Relaxed structures: GaAs0.875Sb0.125/In0.125Ga0.875As on In0.125Ga0.875As(001)

Each layer is strained to the substrate's lattice, and an alloy is one quasirandom cell.

Bulk GaAs0.875Sb0.125, strained in its (001) plane (GaAs0.875Sb0.125), relaxed in r2SCAN+rVV10:
{"group": "C2", "cell": {"a": 11.41, "b": 11.41, "c": 11.425, "beta": 90.0}, "sites": [["As", "4c", 0.1231, 0.1251, 0.1273], ["As", "4c", 0.1231, 0.1251, 0.6227], ["As", "4c", 0.1248, 0.8769, 0.3771], ["As", "4c", 0.125, 0.3731, 0.3774], ["As", "4c", 0.1252, 0.8773, 0.8724], ["As", "4c", 0.1255, 0.3725, 0.8728], ["As", "4c", 0.127, 0.6251, 0.6227], ["Ga", "2a", 0, 0.0007, 0], ["Ga", "2a", 0, 0.488, 0], ["Ga", "2b", 0, 0.0019, 0.5], ["Ga", "2b", 0, 0.5001, 0.5], ["Ga", "4c", 0.0007, 0.2488, 0.7479], ["Ga", "4c", 0.0057, 0.7554, 0.7433], ["Ga", "4c", 0.2441, 0.9958, 0.7412], ["Ga", "4c", 0.2447, 0.2551, 0.0071], ["Ga", "4c", 0.2492, 0.2492, 0.5019], ["Ga", "4c", 0.2497, 0.0002, 0.2503], ["Sb", "4c", 0.1265, 0.625, 0.1268]]}

A superlattice of the two layers (45 As, 44 Ga, 4 In and 3 Sb atoms), relaxed in r2SCAN:
96
Lattice="8.0681 0 0 0 8.0681 0 0 0 34.2588" pbc="T T T"
Ga 0.116 4.057 0.688
Ga 3.92 4.055 0.733
Ga 0.029 8.043 0.767
Ga 4.011 8.04 0.773
Sb 6.061 4.04 2.164
As 2.009 4.06 2.22
As 2.02 8.038 2.207
As 6.052 8.059 2.163
Ga 6.045 1.929 3.645
Ga 2.024 2.009 3.587
Ga 2.015 6.056 3.646
Ga 6.055 6.137 3.669
As 0.011 1.999 4.994
As 4.024 2.001 5.035
As 0.004 6.067 5.056
As 4.032 6.065 5.056
Ga 0.011 0.028 6.424
Ga 4.039 4.029 6.444
Ga 8.065 4.005 6.406
Ga 4.027 0.003 6.46
As 1.997 0.019 7.824
As 6.074 0.019 7.833
As 1.998 4.014 7.832
As 6.073 4.012 7.837
Ga 1.931 6.069 9.181
Ga 6.149 6.052 9.202
Ga 2.008 1.996 9.258
Ga 6.06 2.012 9.28
As 0.012 2 10.685
As 4.02 1.978 10.667
As 0.019 6.07 10.687
Sb 4.026 6.073 10.68
Ga 0 0.01 12.145
Ga 3.935 3.925 12.092
Ga 0.071 4.029 12.057
Ga 4.038 0.09 12.224
As 2.008 4.003 13.547
As 2.001 0.031 13.587
As 6.069 0.03 13.617
Sb 6.034 4.015 13.568
Ga 2.032 6.039 14.93
Ga 2.008 2.031 15.017
Ga 6.056 1.956 15.116
Ga 6.023 6.125 15.059
As 0.038 5.983 16.34
As 0.025 2.092 16.443
As 3.981 6.072 16.43
As 4.006 2.002 16.481
Ga 0.025 4.075 17.857
Ga 4.009 4.058 17.853
In 0.051 8.035 17.906
Ga 3.975 8.05 17.89
As 6.05 4.138 19.214
As 2.019 4.045 19.32
As 5.949 7.966 19.3
As 2.112 0 19.454
In 6.038 2.039 20.739
Ga 2.034 2.051 20.786
Ga 2.035 6.026 20.791
Ga 6.028 6.034 20.76
As 0.081 2.021 22.243
As 4.039 6.032 22.203
As 8.06 6.047 22.169
As 3.956 2.031 22.27
Ga 0.011 4.048 23.613
Ga 4.024 4.045 23.622
Ga 0.012 8.054 23.61
Ga 4.021 8.054 23.618
As 6.052 0.001 25.013
As 2.029 4.046 25.013
As 6.041 4.033 24.992
As 2.016 8.057 25.034
Ga 2.032 2.032 26.417
Ga 6.037 2.034 26.411
Ga 2.032 6.038 26.412
Ga 6.035 6.035 26.405
As 8.066 2.109 27.779
As 0.007 5.963 27.754
As 4.024 6.049 27.831
As 4.039 2.019 27.854
Ga 4.022 4.048 29.259
Ga 0.019 4.052 29.255
In 0.005 8.056 29.261
Ga 4.03 8.054 29.251
As 6.055 4.122 30.63
As 2.021 4.032 30.707
As 5.953 7.979 30.726
As 2.114 0.005 30.752
Ga 2.04 2.013 32.139
Ga 2.041 6.058 32.124
In 6.037 2.044 32.18
Ga 6.031 6.025 32.164
As 0.024 6.067 33.534
As 0.118 1.998 33.631
As 4.012 6.043 33.576
As 3.922 2.017 33.671
